Relaxed surfaces of PdNbTa10 (P4/mmm)

Miller indices refer to the conventional cell with roughly a = 4.6 Å, c = 9.8 Å. A slab's termination, or an adsorbate's site, needn't be the most stable one. Unless it was free, the lattice is the bulk crystal's, which may come from another functional.

A (100) slab with NbPd12Ta5 beyond the crystal's formula (Nb2Pd13Ta15), relaxed in r2SCAN:
30
Lattice="4.6206 0 0 0 9.9448 0 0 0 24.1412" pbc="T T F"
Pd 0 0 7.696
Pd 2.31 1.682 7.695
Pd 0 3.3 7.724
Pd 2.31 4.972 7.746
Pd 0 6.645 7.724
Pd 2.31 8.263 7.695
Nb 2.31 0 9.742
Ta 0 1.642 9.768
Ta 2.31 3.289 9.789
Ta 0 4.972 9.776
Ta 2.31 6.656 9.789
Ta 0 8.303 9.768
Pd 0 0 12.071
Ta 2.31 1.645 12.071
Ta 0 3.312 12.071
Ta 2.31 4.972 12.071
Ta 0 6.632 12.071
Ta 2.31 8.3 12.071
Nb 2.31 0 14.399
Ta 0 1.642 14.373
Ta 2.31 3.289 14.352
Ta 0 4.972 14.365
Ta 2.31 6.656 14.352
Ta 0 8.303 14.373
Pd 0 0 16.445
Pd 2.31 1.682 16.446
Pd 0 3.3 16.417
Pd 2.31 4.972 16.395
Pd 0 6.645 16.417
Pd 2.31 8.263 16.446

A (100) slab with Nb11Pd2Ta5 beyond the crystal's formula (Nb12Pd3Ta15), relaxed in r2SCAN:
30
Lattice="4.6206 0 0 0 9.9448 0 0 0 24.1412" pbc="T T F"
Nb 0 3.324 7.486
Nb 2.31 4.972 7.49
Nb 0 6.621 7.486
Pd 0 0 7.594
Nb 2.31 1.677 7.58
Nb 2.31 8.268 7.58
Nb 2.31 0 9.746
Ta 0 1.657 9.725
Ta 0 8.288 9.725
Ta 2.31 3.314 9.778
Ta 0 4.972 9.76
Ta 2.31 6.631 9.778
Pd 0 0 12.071
Ta 2.31 1.643 12.071
Ta 0 3.331 12.071
Ta 2.31 4.972 12.071
Ta 0 6.614 12.071
Ta 2.31 8.302 12.071
Nb 2.31 0 14.395
Ta 0 1.657 14.416
Ta 2.31 3.314 14.363
Ta 0 4.972 14.381
Ta 2.31 6.631 14.363
Ta 0 8.288 14.416
Pd 0 0 16.548
Nb 2.31 1.677 16.561
Nb 2.31 8.268 16.561
Nb 0 3.324 16.655
Nb 2.31 4.972 16.651
Nb 0 6.621 16.655
